Relaxed surfaces of Sc2NbNi9 (P4/mmm)

Miller indices refer to the conventional cell with roughly a = 3.7 Å, c = 11.1 Å. A slab's termination, or an adsorbate's site, needn't be the most stable one. Unless it was free, the lattice is the bulk crystal's, which may come from another functional.

A (001) slab (1 Nb, 9 Ni and 2 Sc atoms), relaxed in RPBE with the first 4 atoms held:
12
Lattice="3.7268 0 0 0 3.7268 0 0 0 24.2225" pbc="T T F"
Sc 0 0 11.219
Ni 1.863 1.863 11.284
Ni 1.863 0 13.189
Ni 0 1.863 13.189
Sc 0 0 7.413
Ni 1.863 1.863 7.76
Ni 1.863 0 9.352
Ni 0 1.863 9.352
Nb 0 0 15.001
Ni 1.863 1.863 15.024
Ni 1.863 0 16.726
Ni 0 1.863 16.726

A (001) slab with H added as an adsorbate (1 H, 2 Nb, 18 Ni and 4 Sc atoms), relaxed in RPBE with the first 16 atoms held:
25
Lattice="3.7268 3.7268 0 -3.7268 3.7268 0 0 0 24.2225" pbc="T T F"
Ni 0 1.863 6.246
Ni -1.863 3.727 6.246
Ni 1.863 3.727 6.246
Ni 0 5.59 6.246
Ni -1.863 1.863 7.948
Ni 1.863 1.863 7.948
Nb 0 0 7.971
Nb 0 3.727 7.971
Ni 0 1.863 9.784
Ni -1.863 3.727 9.784
Ni 1.863 3.727 9.784
Ni 0 5.59 9.784
Ni -1.863 1.863 11.689
Ni 1.863 1.863 11.689
Sc 0 0 11.753
Sc 0 3.727 11.753
Ni -0.066 1.863 13.634
Ni -1.854 3.671 13.623
Ni 1.873 3.783 13.623
Ni 0.052 5.59 13.615
Ni 1.845 1.863 15.056
Ni -1.811 1.863 15.373
Sc 0.033 3.793 15.613
Sc 0.033 7.387 15.613
H 1.15 5.59 16.742

A (001) slab with H added as an adsorbate (1 H, 2 Nb, 18 Ni and 4 Sc atoms), relaxed in RPBE with the first 16 atoms held:
25
Lattice="3.7268 3.7268 0 -3.7268 3.7268 0 0 0 24.2225" pbc="T T F"
Sc 0 0 6.163
Sc 0 3.727 6.163
Ni -1.863 1.863 6.51
Ni 1.863 1.863 6.51
Ni 0 1.863 8.102
Ni -1.863 3.727 8.102
Ni 1.863 3.727 8.102
Ni 0 5.59 8.102
Sc 0 0 9.969
Ni -1.863 1.863 10.034
Ni 1.863 1.863 10.034
Sc 0 3.727 9.969
Ni 0 1.863 11.939
Ni -1.863 3.727 11.939
Ni 1.863 3.727 11.939
Ni 0 5.59 11.939
Nb 0 0 13.725
Ni -1.863 1.863 13.714
Nb 0 3.727 13.725
Ni 1.863 1.864 13.802
Ni -0.019 1.863 15.485
Ni -1.863 3.708 15.485
Ni 1.864 3.746 15.485
Ni 0.019 5.59 15.485
H -1.859 1.859 15.906

A (001) slab with CO added as an adsorbate (1 C, 2 Nb, 18 Ni, 1 O and 4 Sc atoms), relaxed in RPBE with the first 16 atoms held:
26
Lattice="3.7268 3.7268 0 -3.7268 3.7268 0 0 0 24.2225" pbc="T T F"
Ni 0 1.863 6.246
Ni -1.863 3.727 6.246
Ni 1.863 3.727 6.246
Ni 0 5.59 6.246
Ni -1.863 1.863 7.948
Ni 1.863 1.863 7.948
Nb 0 0 7.971
Nb 0 3.727 7.971
Ni 0 1.863 9.784
Ni -1.863 3.727 9.784
Ni 1.863 3.727 9.784
Ni 0 5.59 9.784
Ni -1.863 1.863 11.689
Ni 1.863 1.863 11.689
Sc 0 0 11.753
Sc 0 3.727 11.753
Ni 0.061 1.864 13.635
Ni 1.863 3.666 13.635
Ni -1.864 3.788 13.635
Ni -0.061 5.59 13.635
Ni -1.864 1.864 15.044
Ni 1.863 1.864 15.388
Sc 0 0 15.576
Sc 0 3.727 15.576
C 1.862 1.866 17.13
O 1.861 1.868 18.314
